Relaxed crystal structures

Cu3Si2 (R-3m), relaxed in r2SCAN:
{"group": "R-3m", "cell": {"a": 2.682, "c": 29.362}, "sites": [["Cu", "3a", 0, 0, 0], ["Cu", "6c", 0, 0, 0.2012], ["Si", "6c", 0, 0, 0.4006]]}

W3Si2 (I4/mmm), relaxed in r2SCAN:
{"group": "I4/mmm", "cell": {"a": 3.19, "c": 14.163}, "sites": [["W", "2a", 0, 0, 0], ["W", "4e", 0, 0, 0.3873], ["Si", "4e", 0, 0, 0.2011]]}

Al3Si2 (R-3m), relaxed in r2SCAN:
{"group": "R-3m", "cell": {"a": 2.795, "c": 33.157}, "sites": [["Al", "3a", 0, 0, 0], ["Al", "6c", 0, 0, 0.2014], ["Si", "6c", 0, 0, 0.3987]]}

Al3Si2 (Pmma), relaxed in r2SCAN:
{"group": "Pmma", "cell": {"a": 3.939, "b": 3.886, "c": 23.216}, "sites": [["Si", "2e", 0.25, 0, 0.0287], ["Si", "2f", 0.25, 0.5, 0.0869], ["Si", "2f", 0.25, 0.5, 0.8558], ["Si", "2e", 0.25, 0, 0.7942], ["Al", "2e", 0.25, 0, 0.2765], ["Al", "2f", 0.25, 0.5, 0.7141], ["Al", "2e", 0.25, 0, 0.629], ["Al", "2f", 0.25, 0.5, 0.3671], ["Al", "2e", 0.25, 0, 0.4556], ["Al", "2f", 0.25, 0.5, 0.5424]]}

Al3Si2 (Pmma), relaxed in PBEsol:
{"group": "Pmma", "cell": {"a": 3.946, "b": 3.9, "c": 23.218}, "sites": [["Si", "2e", 0.25, 0, 0.0285], ["Si", "2f", 0.25, 0.5, 0.0863], ["Si", "2f", 0.25, 0.5, 0.8567], ["Si", "2e", 0.25, 0, 0.796], ["Al", "2e", 0.25, 0, 0.2745], ["Al", "2f", 0.25, 0.5, 0.7166], ["Al", "2e", 0.25, 0, 0.6304], ["Al", "2f", 0.25, 0.5, 0.3657], ["Al", "2e", 0.25, 0, 0.4551], ["Al", "2f", 0.25, 0.5, 0.5431]]}

Be3Si2 (P-3), relaxed in r2SCAN:
{"group": "P-3", "cell": {"a": 3.834, "c": 20.03}, "sites": [["Si", "2c", 0, 0, 0.0587], ["Si", "2d", "1/3", "2/3", 0.098], ["Si", "2d", "1/3", "2/3", 0.2163], ["Si", "2d", "1/3", "2/3", 0.7398], ["Be", "6g", 0.3354, 0.0018, 0.3642], ["Be", "6g", 0.6662, 0.0008, 0.4551]]}

Ni3Si2 (Pmmn), relaxed in r2SCAN:
{"group": "Pmmn", "origin": 2, "cell": {"a": 3.662, "b": 4.8, "c": 6.507}, "sites": [["Ni", "4e", 0.25, -0.0007, 0.2706], ["Ni", "2a", 0.25, 0.25, 0.9226], ["Si", "2a", 0.25, 0.25, 0.57], ["Si", "2b", 0.25, 0.75, 0.8697]]}

Ni3Si2 (P21/m), relaxed in r2SCAN:
{"group": "P2_1/m", "cell": {"a": 4.934, "b": 3.577, "c": 6.381, "beta": 95.38}, "sites": [["Ni", "2e", -0.0219, 0.25, 0.237], ["Ni", "2e", 0.488, 0.25, 0.3279], ["Ni", "2e", 0.3168, 0.25, 0.9364], ["Si", "2e", 0.1972, 0.25, 0.5756], ["Si", "2e", 0.7671, 0.25, 0.8578]]}

Pd3Si2 (P21/m), relaxed in r2SCAN:
{"group": "P2_1/m", "cell": {"a": 5.744, "b": 3.659, "c": 6.93, "beta": 93.5}, "sites": [["Pd", "2e", 0.9963, 0.25, 0.2425], ["Pd", "2e", 0.4836, 0.25, 0.344], ["Pd", "2e", 0.3194, 0.25, 0.9321], ["Si", "2e", 0.1912, 0.25, 0.5759], ["Si", "2e", 0.7336, 0.25, 0.8469]]}

Ni3Si2 (P-3m1), relaxed in r2SCAN:
{"group": "P-3m1", "cell": {"a": 3.8, "c": 4.708}, "sites": [["Ni", "1a", 0, 0, 0], ["Ni", "2d", "1/3", "2/3", 0.6712], ["Si", "2d", "1/3", "2/3", 0.1831]]}

Pt3Si2 (P21/m), relaxed in r2SCAN:
{"group": "P2_1/m", "cell": {"a": 6.053, "b": 3.626, "c": 6.838, "beta": 92.25}, "sites": [["Pt", "2e", 0.9994, 0.25, 0.2428], ["Pt", "2e", 0.4611, 0.25, 0.3488], ["Pt", "2e", 0.3195, 0.25, 0.922], ["Si", "2e", 0.183, 0.25, 0.58], ["Si", "2e", 0.7255, 0.25, 0.8443]]}

Pd3Si2 (Cmcm), relaxed in r2SCAN:
{"group": "Cmcm", "cell": {"a": 3.089, "b": 12.483, "c": 7.599}, "sites": [["Pd", "4c", 0, 0.4606, 0.25], ["Pd", "8f", 0, 0.3413, 0.556], ["Si", "4a", 0, 0, 0], ["Si", "4c", 0, 0.261, 0.25]]}

Ni3Si2 (Cmcm), relaxed in r2SCAN:
{"group": "Cmcm", "cell": {"a": 2.852, "b": 11.517, "c": 7.055}, "sites": [["Ni", "4c", 0, 0.4638, 0.25], ["Ni", "8f", 0, 0.3411, 0.5519], ["Si", "4a", 0, 0, 0], ["Si", "4c", 0, 0.2615, 0.25]]}
